Relaxed surfaces of Sb2Se2S (P63mc)

Miller indices refer to the conventional cell with roughly a = 4.0 Å, c = 19.4 Å. A slab's termination, or an adsorbate's site, needn't be the most stable one. Unless it was free, the lattice is the bulk crystal's, which may come from another functional.

A (0001) slab (2 S, 4 Sb and 4 Se atoms), relaxed in r2SCAN+rVV10 with the first 4 atoms held:
10
Lattice="3.979 0 0 -1.9895 3.4459 0 0 0 30.5316" pbc="T T F"
Sb 0 2.297 12.236
Se 0 0 13.802
Se 1.99 1.149 16.73
Sb 0 0 18.297
Se 0 2.297 7.153
Sb 0 0 8.713
S 1.99 1.149 10.477
S 0 2.297 20.055
Sb 1.99 1.149 21.821
Se 0 0 23.38

A (10-10) slab (8 S, 16 Sb and 16 Se atoms), relaxed in r2SCAN+rVV10 with the first 16 atoms held:
40
Lattice="3.979 0 0 0 19.1795 0 0 0 30.3611" pbc="T T F"
Se 1.99 1.464 12.883
Sb 1.99 6.56 12.883
S 1.99 14.383 12.883
S 0 4.794 14.032
Se 0 11.054 14.032
Sb 0 16.15 14.032
Sb 1.99 3.031 15.181
Se 1.99 8.126 15.181
Sb 1.99 12.621 15.181
Se 1.99 17.716 15.181
Se 0 1.464 16.329
Sb 0 6.56 16.329
S 0 14.383 16.329
S 1.99 4.794 17.478
Se 1.99 11.054 17.478
Sb 1.99 16.15 17.478
Se 0 10.856 7.185
Sb 1.99 12.301 8.116
Se 1.99 8.124 8.342
Sb 0 6.731 9.363
S 0 14.303 9.631
Se 1.99 11.028 10.48
Sb 1.99 15.84 10.693
S 1.99 4.823 10.842
Sb 0 12.577 11.62
Se 0 8.094 11.695
Sb 0 3.254 11.844
Se 0 17.544 11.83
Se 0 7.955 18.531
Sb 0 12.844 18.517
Sb 0 2.987 18.741
Se 0 17.684 18.666
S 1.99 14.413 19.519
Sb 1.99 6.25 19.668
Se 1.99 1.438 19.881
S 0 4.713 20.73
Sb 0 16.32 20.998
Se 1.99 17.714 22.019
Sb 1.99 2.711 22.245
Se 0 1.266 23.176

A (10-14) slab (8 S, 16 Sb and 16 Se atoms), relaxed in r2SCAN+rVV10 with the first 13 atoms held:
40
Lattice="3.979 0 0 0 23.6188 0 0 0 24.7162" pbc="T T F"
S 1.99 6.988 10.949
Sb 1.99 4.215 11.785
Se 0 14.082 11.804
Sb 1.99 16.025 11.785
S 0 18.127 11.882
Se 0 10.364 11.961
Sb 1.99 20.232 11.98
Se 0 22.173 11.961
Se 1.99 1.602 12.737
Sb 0 7.752 12.912
S 0 4.977 13.747
Se 1.99 8.353 14.759
Se 1.99 20.162 14.759
Se 1.99 5.036 7.036
Sb 0 11.629 7.695
S 0 9.282 8.126
Sb 0 5.811 8.575
Se 1.99 16.172 9.246
Se 1.99 0.629 9.267
Se 1.99 12.36 9.34
Sb 0 18.265 9.296
S 1.99 20.083 9.311
Sb 0 22.53 9.281
Se 0 3.519 9.956
Sb 1.99 9.503 10.169
Sb 0 2.441 14.535
Se 1.99 12.058 14.88
Sb 0 13.984 14.858
Sb 0 18.298 14.97
S 1.99 16.13 15.142
Se 0 23.21 15.431
Sb 1.99 5.959 16.029
S 1.99 2.661 16.609
Sb 1.99 0.328 17.068
Se 0 9.983 17.426
Sb 1.99 11.696 17.534
S 0 14.227 17.47
Se 0 18.209 17.546
Sb 1.99 16.099 17.617
Se 0 6.496 17.671

A (10-13) slab (8 S, 16 Sb and 16 Se atoms), relaxed in r2SCAN+rVV10 with the first 16 atoms held:
40
Lattice="3.979 0 0 1.9895 21.7882 0 0 0 25.75" pbc="T T F"
Se 3.979 5.37 10.789
S 3.979 20.013 10.852
Sb 1.99 17.916 11.027
Se 3.979 15.992 11.294
S 1.99 8.846 11.357
Se 3.979 12.324 11.927
Sb 1.99 6.205 12.543
Sb 3.979 9.856 13.207
Se 3.979 0.613 13.444
Sb 3.979 20.478 13.712
Se 1.99 3.735 13.822
S 1.99 18.378 13.885
Sb 3.979 16.281 14.06
Se 1.99 14.357 14.328
S 3.979 7.211 14.391
Se 1.99 10.689 14.961
Se 3.979 3.938 7.377
Sb 3.979 13.086 7.543
Sb 1.99 2.24 7.596
Se 1.99 6.756 7.71
S 1.99 21.594 8.018
S 3.979 10.805 8.233
Sb 3.979 19.778 8.244
Se 1.99 17.709 8.451
Se 1.99 13.98 9.104
Sb 3.979 7.575 9.233
Se 1.99 2.325 10.303
Sb 1.99 11.258 10.254
Sb 3.979 0.429 10.604
Sb 3.979 4.807 15.492
Se 3.979 20.688 16.29
Sb 1.99 8.489 16.541
Sb 1.99 18.619 16.507
S 3.979 16.815 16.695
Se 3.979 2.084 16.762
Sb 1.99 14.39 17.02
Se 3.979 12.681 17.193
S 1.99 5.309 17.496
Se 3.979 9.258 18.086
Sb 1.99 3.054 18.273
